Relaxed structures: P-4m2 AlInP2(001) [zincblende (100)] on P4/nmm PbClF(001)

2 cells of AlInP2(001) on 2 of PbClF(001), with [110] along [110]; the film is strained by +2.2% and +2.2% in the plane and −2.5% along its normal. The learned potential PET-MAD placed the film on the substrate, for up to three pairs of terminations. DFT then relaxed up to 6 Å on each side of the interface, with the rest of the substrate held and the rest of the film rigid, and the same atoms of each slab alone.

The interface (8 Al, 12 Cl, 12 F, 8 In, 16 P and 12 Pb atoms), relaxed in r2SCAN+rVV10:
68
Lattice="4.0876 4.0876 0 -4.0876 4.0876 0 0 0 56" pbc="T T F"
Cl -2.038 4.093 7.23
Cl 2.05 4.093 7.23
Pb -0.006 2.035 8.316
Pb -0.006 6.123 8.316
F 0.001 0.006 9.812
F -2.042 2.047 9.808
F 2.046 2.047 9.808
F 0.001 4.093 9.812
Pb -2.044 4.089 11.294
Pb 2.044 4.089 11.294
Cl 0 2.044 12.361
Cl 0 6.131 12.361
Cl -2.044 4.088 14.502
Cl 2.044 4.088 14.502
Pb 0 2.044 15.547
Pb 0 6.131 15.547
F 0 0 17.029
F -2.044 2.044 17.029
F 2.044 2.044 17.029
F 0 4.088 17.029
Pb -2.044 4.088 18.51
Pb 2.044 4.088 18.51
Cl 0 2.044 19.555
Cl 0 6.131 19.555
Cl -2.044 4.088 21.696
Cl 2.044 4.088 21.696
Pb -0.022 2.045 22.748
Pb 0.016 6.132 22.748
F -0.001 0.002 24.233
F -2.046 2.046 24.218
F 2.042 2.044 24.237
F -0.004 4.09 24.235
Pb -2.047 4.127 25.716
Pb 2.041 4.051 25.714
Cl -0.118 2.045 26.724
Cl 0.112 6.133 26.726
In -2.045 2.045 28.825
P 2.042 3.766 29.172
P -2.045 4.411 29.171
Al -0.002 4.088 30.483
Al 4.086 4.088 30.483
P -0.026 2.045 31.764
P 0.022 6.132 31.764
In 2.042 2.044 33.262
In 2.042 6.131 33.294
P -2.046 4.087 34.794
P 2.042 4.087 34.794
Al -0.002 0.002 36.054
Al -0.002 4.089 36.054
P -0.005 2.045 37.315
P -0.005 6.132 37.315
In 2.038 2.045 38.829
In 2.038 6.132 38.829
P -2.046 4.087 40.343
P 2.042 4.087 40.343
Al -0.002 0.002 41.603
Al -0.002 4.089 41.603
P -0.005 2.045 42.863
P -0.005 6.132 42.863
In 2.038 2.045 44.377
In 2.038 6.132 44.377
P -2.043 4.103 45.885
P 2.044 4.074 45.886
Al 0 0.005 47.171
Al 0.002 4.094 47.172
P -0.315 2.05 48.498
P 0.316 6.138 48.504
In -2.043 6.124 48.772

The strained slab of P-4m2 AlInP2(001) [zincblende (100)] alone (8 Al, 8 In and 16 P atoms), relaxed in r2SCAN+rVV10:
32
Lattice="4.0876 4.0876 0 -4.0876 4.0876 0 0 0 33.6" pbc="T T F"
In 2.039 6.131 6.813
P 2.039 3.773 7.121
P -2.049 4.401 7.122
Al -0.004 4.087 8.45
Al 4.082 4.088 8.45
P -0.016 2.044 9.732
P 0.008 6.131 9.732
In 2.04 2.042 11.24
In 2.04 6.13 11.256
P -2.047 4.086 12.763
P 2.041 4.086 12.763
Al -0.003 4.088 14.024
Al 4.085 4.088 14.024
P -0.006 2.043 15.283
P -0.006 6.131 15.283
In 2.038 2.043 16.798
In 2.038 6.131 16.798
P -2.047 4.086 18.312
P 2.041 4.086 18.312
Al -0.003 4.088 19.572
Al 4.085 4.088 19.572
P -0.006 2.043 20.832
P -0.006 6.131 20.832
In 2.038 2.043 22.346
In 2.038 6.131 22.346
P -2.043 4.102 23.855
P 2.044 4.072 23.855
Al -0.001 0.004 25.14
Al 0.001 4.093 25.141
P -0.315 2.049 26.467
P 0.315 6.136 26.473
In -2.043 6.123 26.741
